Relaxed structures from a DFT study of Al(CH3CH(CH2)CH3)3Cl adsorbed on Al-terminated γ-TiAl(110)

They can include metastable forms and reference structures, such as a clean host or a free molecule. Learned potentials proposed many of the starting structures, and made any amorphous part.

A slab (Al65C12ClH27Ti48), relaxed in rev-vdW-DF2 with the first 64 atoms held:
153
Lattice="13.8647 0 0 -4.3372 13.1689 0 0 0 30" pbc="T T F"
Al 5.795 0.823 6
Al 12.727 0.823 6
Al 3.519 2.469 6
Al 10.452 2.469 6
Al 1.244 4.115 6
Al 8.177 4.115 6
Al -1.031 5.761 6
Al 5.901 5.761 6
Al 3.626 7.407 6
Al 10.559 7.407 6
Al 1.351 9.054 6
Al 8.283 9.054 6
Al -0.924 10.7 6
Al 6.008 10.7 6
Al -3.2 12.346 6
Al 3.733 12.346 6
Ti 3.466 0 7.404
Ti 10.399 0 7.404
Ti 1.191 1.646 7.404
Ti 8.123 1.646 7.404
Ti -1.084 3.292 7.404
Ti 5.848 3.292 7.404
Ti 3.573 4.938 7.404
Ti 10.505 4.938 7.404
Ti 1.298 6.584 7.404
Ti 8.23 6.584 7.404
Ti -0.978 8.23 7.404
Ti 5.955 8.23 7.404
Ti -3.253 9.877 7.404
Ti 3.679 9.877 7.404
Ti 1.404 11.523 7.404
Ti 8.337 11.523 7.404
Al 5.795 0.823 8.808
Al 12.727 0.823 8.808
Al 3.519 2.469 8.808
Al 10.452 2.469 8.808
Al 1.244 4.115 8.808
Al 8.177 4.115 8.808
Al -1.031 5.761 8.808
Al 5.901 5.761 8.808
Al 3.626 7.407 8.808
Al 10.559 7.407 8.808
Al 1.351 9.054 8.808
Al 8.283 9.054 8.808
Al -0.924 10.7 8.808
Al 6.008 10.7 8.808
Al -3.2 12.346 8.808
Al 3.733 12.346 8.808
Ti 3.466 0 10.212
Ti 10.399 0 10.212
Ti 1.191 1.646 10.212
Ti 8.123 1.646 10.212
Ti -1.084 3.292 10.212
Ti 5.848 3.292 10.212
Ti 3.573 4.938 10.212
Ti 10.505 4.938 10.212
Ti 1.298 6.584 10.212
Ti 8.23 6.584 10.212
Ti -0.978 8.23 10.212
Ti 5.955 8.23 10.212
Ti -3.253 9.877 10.212
Ti 3.679 9.877 10.212
Ti 1.404 11.523 10.212
Ti 8.337 11.523 10.212
Al 5.794 0.816 11.633
Al 12.72 0.829 11.641
Al 3.521 2.473 11.632
Al 10.455 2.467 11.644
Al 1.249 4.127 11.636
Al 8.188 4.107 11.636
Al -1.02 5.772 11.634
Al 5.912 5.752 11.619
Al 3.631 7.403 11.624
Al 10.565 7.411 11.631
Al 1.352 9.053 11.621
Al 8.28 9.053 11.629
Al -0.939 10.71 11.614
Al 5.998 10.693 11.635
Al 3.725 12.333 11.636
Al -3.212 12.355 11.632
Ti 3.453 0.011 13.042
Ti 5.861 3.281 13.05
Ti 3.593 4.947 13.044
Ti 8.246 6.578 13.042
Ti 5.953 8.211 13.037
Ti -0.959 8.264 13.038
Ti 10.596 9.885 13.04
Ti 1.377 11.494 13.041
Ti 8.119 1.616 13.066
Ti 1.187 1.669 13.058
Ti -1.07 3.321 13.071
Ti 10.534 4.954 13.064
Ti 1.329 6.621 13.057
Ti 3.654 9.837 13.054
Ti 8.312 11.52 13.057
Ti 6.038 13.147 13.072
Al 5.925 5.75 14.35
Al -0.961 10.724 14.338
Al 5.783 0.8 14.37
Al 12.717 0.831 14.374
Al 3.526 2.481 14.372
Al 10.456 2.468 14.376
Al 1.266 4.15 14.381
Al 8.194 4.107 14.364
Al -0.994 5.812 14.385
Al 3.655 7.387 14.418
Al 10.575 7.426 14.366
Al 8.273 9.044 14.367
Al 5.982 10.667 14.379
Al 3.696 12.294 14.388
Al -3.219 12.359 14.364
Al 1.348 9.052 14.551
H 4.116 8.023 16.747
H 3.274 6.434 16.846
Cl 0.982 9.339 16.812
H 5.895 5.501 16.855
H 6.465 7.203 16.921
H -0.458 6.953 16.991
H 3.141 11.138 17.074
H 1.413 5.266 17.497
C 6.112 6.355 17.53
C 3.707 7.26 17.451
H -1.698 5.813 17.597
H 5.156 9.72 17.74
H 3.908 12.602 17.756
C -0.991 6.606 17.895
H 0.143 4.12 18.002
C 3.271 11.733 17.995
H 6.941 6.034 18.183
C 4.855 6.712 18.326
H -1.576 7.461 18.269
H 2.276 12.108 18.283
C 0.807 4.926 18.356
H 5.939 11.19 18.368
H 4.088 4.679 18.475
Al 2.295 8.223 18.518
C 5.265 10.359 18.633
C -0.001 6.087 18.941
H 5.148 7.506 19.038
H 1.497 4.494 19.096
C 4.399 5.5 19.144
C 3.904 10.883 19.102
H 5.761 9.762 19.415
C 0.89 7.208 19.519
C 2.966 9.765 19.605
H 5.214 5.126 19.782
H -0.607 5.668 19.769
H 3.545 5.74 19.793
H 0.229 7.984 19.954
H 2.055 10.241 20.02
H 4.105 11.568 19.95
H 1.431 6.796 20.397
H 3.444 9.29 20.487

A slab (Al65C12ClH27Ti48), relaxed in rev-vdW-DF2 with the first 64 atoms held:
153
Lattice="13.8647 0 0 -4.3372 13.1689 0 0 0 30" pbc="T T F"
Al 5.795 0.823 6
Al 12.727 0.823 6
Al 3.519 2.469 6
Al 10.452 2.469 6
Al 1.244 4.115 6
Al 8.177 4.115 6
Al -1.031 5.761 6
Al 5.901 5.761 6
Al 3.626 7.407 6
Al 10.559 7.407 6
Al 1.351 9.054 6
Al 8.283 9.054 6
Al -0.924 10.7 6
Al 6.008 10.7 6
Al -3.2 12.346 6
Al 3.733 12.346 6
Ti 3.466 0 7.404
Ti 10.399 0 7.404
Ti 1.191 1.646 7.404
Ti 8.123 1.646 7.404
Ti -1.084 3.292 7.404
Ti 5.848 3.292 7.404
Ti 3.573 4.938 7.404
Ti 10.505 4.938 7.404
Ti 1.298 6.584 7.404
Ti 8.23 6.584 7.404
Ti -0.978 8.23 7.404
Ti 5.955 8.23 7.404
Ti -3.253 9.877 7.404
Ti 3.679 9.877 7.404
Ti 1.404 11.523 7.404
Ti 8.337 11.523 7.404
Al 5.795 0.823 8.808
Al 12.727 0.823 8.808
Al 3.519 2.469 8.808
Al 10.452 2.469 8.808
Al 1.244 4.115 8.808
Al 8.177 4.115 8.808
Al -1.031 5.761 8.808
Al 5.901 5.761 8.808
Al 3.626 7.407 8.808
Al 10.559 7.407 8.808
Al 1.351 9.054 8.808
Al 8.283 9.054 8.808
Al -0.924 10.7 8.808
Al 6.008 10.7 8.808
Al -3.2 12.346 8.808
Al 3.733 12.346 8.808
Ti 3.466 0 10.212
Ti 10.399 0 10.212
Ti 1.191 1.646 10.212
Ti 8.123 1.646 10.212
Ti -1.084 3.292 10.212
Ti 5.848 3.292 10.212
Ti 3.573 4.938 10.212
Ti 10.505 4.938 10.212
Ti 1.298 6.584 10.212
Ti 8.23 6.584 10.212
Ti -0.978 8.23 10.212
Ti 5.955 8.23 10.212
Ti -3.253 9.877 10.212
Ti 3.679 9.877 10.212
Ti 1.404 11.523 10.212
Ti 8.337 11.523 10.212
Al 5.804 0.834 11.634
Al 12.742 0.813 11.62
Al 3.526 2.473 11.632
Al 10.457 2.465 11.616
Al 1.24 4.113 11.631
Al 8.173 4.118 11.619
Al -1.041 5.753 11.635
Al 5.887 5.772 11.618
Al 3.614 7.417 11.634
Al 10.551 7.394 11.636
Al 8.283 9.045 11.632
Al 1.345 9.059 11.642
Al -0.92 10.697 11.644
Al 6.009 10.702 11.63
Al -3.187 12.337 11.636
Al 3.737 12.357 11.635
Ti 10.42 0.01 13.034
Ti 1.211 1.639 13.047
Ti 8.151 1.685 13.047
Ti 5.864 3.326 13.041
Ti 12.776 3.266 13.041
Ti 3.556 4.947 13.043
Ti 8.203 6.555 13.045
Ti 5.943 8.244 13.044
Ti 8.351 11.503 13.044
Ti 3.494 0.012 13.064
Ti 10.474 4.896 13.052
Ti 1.273 6.579 13.059
Ti -0.998 8.207 13.071
Ti 10.611 9.847 13.064
Ti 3.679 9.903 13.06
Ti 1.421 11.552 13.07
Al 5.868 5.785 14.345
Al 12.757 0.798 14.352
Al 5.834 0.875 14.383
Al 10.48 2.45 14.422
Al 3.537 2.486 14.368
Al 1.231 4.103 14.37
Al -1.061 5.725 14.376
Al 3.608 7.422 14.365
Al 10.525 7.356 14.383
Al 8.275 9.031 14.369
Al 1.343 9.061 14.375
Al -0.917 10.697 14.376
Al 6.018 10.716 14.369
Al -3.181 12.332 14.366
Al 3.76 12.389 14.379
Al 8.169 4.115 14.538
H 12.251 1.009 16.446
H 9.825 1.813 16.414
H 11.019 3.212 16.487
Cl 7.908 4.246 16.862
C 10.616 2.32 17.019
H 9.739 6.317 17.214
H 5.634 0.534 17.279
H 8.101 0.702 17.398
C 11.72 1.339 17.392
H 11.944 5.033 17.424
H 6.074 12.762 17.353
H 6.121 2.246 17.473
H -0.607 2.843 17.75
C 11.174 0.05 18.004
C 6.115 1.26 17.961
H 10.459 7.769 17.962
H -1.189 6.518 18.078
C 9.951 6.813 18.176
H 7.643 12.484 18.152
C 7.525 0.801 18.345
C 12.812 1.971 18.252
H 2.641 11.848 18.283
Al 9.402 3.183 18.417
C -1.73 5.598 18.355
H -0.25 1.246 18.457
H 8.982 7.042 18.646
H 5.478 1.332 18.859
H 10.708 0.247 18.982
H -1.063 4.989 18.984
C 3.121 12.57 18.966
C 10.822 5.925 19.07
H 12.404 2.311 19.218
H 4.125 12.19 19.209
C 8.221 1.827 19.273
C 10.081 4.663 19.565
H 7.46 2.321 19.907
H 2.537 12.593 19.901
H 8.87 1.287 19.991
H 11.088 6.53 19.959
H 9.197 4.989 20.149
H 10.726 4.157 20.314

A slab (Al65C12ClH27Ti48), relaxed in rev-vdW-DF2 with the first 64 atoms held:
153
Lattice="13.8647 0 0 -4.3372 13.1689 0 0 0 30" pbc="T T F"
Al 5.795 0.823 6
Al 12.727 0.823 6
Al 3.519 2.469 6
Al 10.452 2.469 6
Al 1.244 4.115 6
Al 8.177 4.115 6
Al -1.031 5.761 6
Al 5.901 5.761 6
Al 3.626 7.407 6
Al 10.559 7.407 6
Al 1.351 9.054 6
Al 8.283 9.054 6
Al -0.924 10.7 6
Al 6.008 10.7 6
Al -3.2 12.346 6
Al 3.733 12.346 6
Ti 3.466 0 7.404
Ti 10.399 0 7.404
Ti 1.191 1.646 7.404
Ti 8.123 1.646 7.404
Ti -1.084 3.292 7.404
Ti 5.848 3.292 7.404
Ti 3.573 4.938 7.404
Ti 10.505 4.938 7.404
Ti 1.298 6.584 7.404
Ti 8.23 6.584 7.404
Ti -0.978 8.23 7.404
Ti 5.955 8.23 7.404
Ti -3.253 9.877 7.404
Ti 3.679 9.877 7.404
Ti 1.404 11.523 7.404
Ti 8.337 11.523 7.404
Al 5.795 0.823 8.808
Al 12.727 0.823 8.808
Al 3.519 2.469 8.808
Al 10.452 2.469 8.808
Al 1.244 4.115 8.808
Al 8.177 4.115 8.808
Al -1.031 5.761 8.808
Al 5.901 5.761 8.808
Al 3.626 7.407 8.808
Al 10.559 7.407 8.808
Al 1.351 9.054 8.808
Al 8.283 9.054 8.808
Al -0.924 10.7 8.808
Al 6.008 10.7 8.808
Al -3.2 12.346 8.808
Al 3.733 12.346 8.808
Ti 3.466 0 10.212
Ti 10.399 0 10.212
Ti 1.191 1.646 10.212
Ti 8.123 1.646 10.212
Ti -1.084 3.292 10.212
Ti 5.848 3.292 10.212
Ti 3.573 4.938 10.212
Ti 10.505 4.938 10.212
Ti 1.298 6.584 10.212
Ti 8.23 6.584 10.212
Ti -0.978 8.23 10.212
Ti 5.955 8.23 10.212
Ti -3.253 9.877 10.212
Ti 3.679 9.877 10.212
Ti 1.404 11.523 10.212
Ti 8.337 11.523 10.212
Al 5.791 0.825 11.645
Al 12.726 0.82 11.632
Al 3.527 2.463 11.641
Al 10.452 2.477 11.633
Al 1.256 4.106 11.632
Al 8.184 4.128 11.637
Al -1.017 5.751 11.614
Al 5.912 5.768 11.636
Al 3.63 7.408 11.629
Al 10.558 7.409 11.621
Al 1.345 9.05 11.63
Al 8.278 9.058 11.623
Al -0.935 10.689 11.633
Al 5.996 10.709 11.618
Al -3.205 12.335 11.636
Al 3.721 12.354 11.636
Ti 10.385 0.012 13.049
Ti -1.072 3.282 13.042
Ti 10.532 4.969 13.043
Ti 1.314 6.576 13.04
Ti -0.995 8.199 13.036
Ti 5.957 8.25 13.037
Ti 3.663 9.883 13.043
Ti 8.315 11.516 13.042
Ti 1.194 1.623 13.057
Ti 8.126 1.676 13.066
Ti 5.87 3.314 13.072
Ti 3.597 4.941 13.057
Ti 8.256 6.625 13.056
Ti 10.581 9.843 13.053
Ti 1.374 11.507 13.064
Ti -0.887 13.139 13.071
Al -0.995 5.739 14.338
Al 5.984 10.713 14.348
Al 5.789 0.823 14.376
Al 12.72 0.812 14.371
Al 3.529 2.461 14.374
Al 10.463 2.493 14.37
Al 1.263 4.102 14.363
Al 8.213 4.167 14.389
Al 5.928 5.794 14.38
Al 3.637 7.417 14.367
Al 1.334 9.035 14.366
Al 8.255 9.078 14.413
Al -0.963 10.648 14.385
Al -3.222 12.312 14.379
Al 3.714 12.354 14.364
Al 10.563 7.415 14.55
H 7.801 8.5 16.724
Cl 10.938 7.166 16.812
H 5.449 9.372 16.864
H -1.632 9.669 16.929
H 8.629 10.092 16.857
H 6.065 11.062 16.865
H 8.926 5.261 17.122
C 8.201 9.253 17.445
C 5.81 10.192 17.506
H -0.365 10.794 17.513
H 6.866 6.695 17.598
H -3.472 11.327 17.601
H 8.138 3.82 17.827
C -1.05 9.982 17.815
C 8.746 4.71 18.062
H -0.439 9.116 18.117
H 4.973 10.512 18.149
H -2.183 12.455 18.096
H 6.058 5.237 18.226
C 7.039 9.775 18.317
H 9.726 4.366 18.429
C -2.826 11.63 18.443
C 6.702 6.087 18.506
Al 9.611 8.284 18.51
H 7.827 11.787 18.585
C -1.986 10.447 18.934
H 6.716 8.951 18.98
C 8.034 5.601 19.085
H 6.145 6.704 19.228
C 7.489 10.939 19.204
H -3.48 12.022 19.237
C -2.84 9.296 19.504
C 8.927 6.751 19.6
H -1.339 10.832 19.747
H 6.663 11.294 19.84
H 7.784 4.952 19.949
H -2.154 8.517 19.893
H 8.324 10.657 19.861
H 9.823 6.304 20.075
H 8.395 7.242 20.443
H 10.505 9.671 20.41

A slab (Al65C12ClH27Ti48), relaxed in rev-vdW-DF2 with the first 64 atoms held:
153
Lattice="13.8647 0 0 -4.3372 13.1689 0 0 0 30" pbc="T T F"
Al 5.795 0.823 6
Al 12.727 0.823 6
Al 3.519 2.469 6
Al 10.452 2.469 6
Al 1.244 4.115 6
Al 8.177 4.115 6
Al -1.031 5.761 6
Al 5.901 5.761 6
Al 3.626 7.407 6
Al 10.559 7.407 6
Al 1.351 9.054 6
Al 8.283 9.054 6
Al -0.924 10.7 6
Al 6.008 10.7 6
Al -3.2 12.346 6
Al 3.733 12.346 6
Ti 3.466 0 7.404
Ti 10.399 0 7.404
Ti 1.191 1.646 7.404
Ti 8.123 1.646 7.404
Ti -1.084 3.292 7.404
Ti 5.848 3.292 7.404
Ti 3.573 4.938 7.404
Ti 10.505 4.938 7.404
Ti 1.298 6.584 7.404
Ti 8.23 6.584 7.404
Ti -0.978 8.23 7.404
Ti 5.955 8.23 7.404
Ti -3.253 9.877 7.404
Ti 3.679 9.877 7.404
Ti 1.404 11.523 7.404
Ti 8.337 11.523 7.404
Al 5.795 0.823 8.808
Al 12.727 0.823 8.808
Al 3.519 2.469 8.808
Al 10.452 2.469 8.808
Al 1.244 4.115 8.808
Al 8.177 4.115 8.808
Al -1.031 5.761 8.808
Al 5.901 5.761 8.808
Al 3.626 7.407 8.808
Al 10.559 7.407 8.808
Al 1.351 9.054 8.808
Al 8.283 9.054 8.808
Al -0.924 10.7 8.808
Al 6.008 10.7 8.808
Al -3.2 12.346 8.808
Al 3.733 12.346 8.808
Ti 3.466 0 10.212
Ti 10.399 0 10.212
Ti 1.191 1.646 10.212
Ti 8.123 1.646 10.212
Ti -1.084 3.292 10.212
Ti 5.848 3.292 10.212
Ti 3.573 4.938 10.212
Ti 10.505 4.938 10.212
Ti 1.298 6.584 10.212
Ti 8.23 6.584 10.212
Ti -0.978 8.23 10.212
Ti 5.955 8.23 10.212
Ti -3.253 9.877 10.212
Ti 3.679 9.877 10.212
Ti 1.404 11.523 10.212
Ti 8.337 11.523 10.212
Al 5.808 0.815 11.629
Al 12.735 0.833 11.626
Al 3.53 2.46 11.617
Al 10.451 2.478 11.622
Al 1.242 4.112 11.618
Al 8.17 4.119 11.629
Al -1.04 5.766 11.62
Al 5.889 5.759 11.636
Al 3.616 7.395 11.642
Al 10.547 7.418 11.625
Al 1.351 9.04 11.638
Al 8.274 9.068 11.64
Al -0.92 10.692 11.631
Al 6.013 10.709 11.65
Al -3.192 12.347 11.625
Al 3.748 12.342 11.641
Ti 8.137 1.648 13.048
Ti 1.214 1.66 13.019
Ti -1.074 3.318 13.022
Ti 5.846 3.283 13.045
Ti 10.491 4.96 13.029
Ti 8.209 6.599 13.049
Ti -0.989 8.218 13.048
Ti 10.606 9.885 13.05
Ti -0.848 13.156 13.034
Ti 10.447 0.045 13.084
Ti 3.537 4.896 13.06
Ti 1.268 6.537 13.063
Ti 5.932 8.226 13.069
Ti 3.678 9.854 13.071
Ti 1.422 11.504 13.054
Ti 8.361 11.578 13.084
Al 3.533 2.435 14.35
Al 10.449 2.51 14.34
Al -3.165 12.355 14.349
Al 5.812 0.81 14.365
Al 8.17 4.127 14.363
Al 5.878 5.747 14.37
Al -1.065 5.756 14.371
Al 3.593 7.362 14.384
Al 10.539 7.418 14.362
Al 1.341 9.022 14.374
Al 8.273 9.073 14.373
Al -0.916 10.688 14.366
Al 6.02 10.718 14.379
Al 3.757 12.345 14.371
Al 12.792 0.894 14.481
Al 1.197 4.052 14.551
H 12.475 1.959 16.281
H 0.133 0.986 16.564
H 7.468 12.713 16.682
Cl 1.348 3.996 16.877
H -1.133 5.706 16.868
C 13.036 1.316 17.003
H 10.252 6.008 17.095
C 12.182 0.154 17.533
H 11.136 7.517 17.489
H 10.336 1.325 17.64
H 11.226 3.807 17.575
H 2.154 1.178 17.814
C 10.958 6.473 17.804
H 9.547 11.99 17.844
C -1.602 5.676 17.886
Al -0.335 2.893 18.219
C 12.016 4.202 18.245
C 10.947 0.666 18.278
C 8.679 12.38 18.402
H -0.441 7.402 18.556
H 5.972 12.999 18.605
H 8.077 11.521 18.734
H 3.621 0.852 18.763
C 2.538 1.041 18.838
C -0.622 6.354 18.843
H 10.464 6.501 18.789
H 0.35 5.839 18.869
H 11.232 1.241 19.176
H 2.724 3.134 19.248
H 2.069 0.134 19.254
H 11.568 4.171 19.261
H 9.061 12.896 19.296
C 2.249 2.256 19.725
C 0.74 2.542 19.854
H -1.032 6.352 19.867
H 0.267 1.697 20.396
H 0.6 3.416 20.52
H 3.991 1.915 21.014
C 2.903 2.071 21.099
H 2.475 1.194 21.613
H 2.734 2.948 21.741
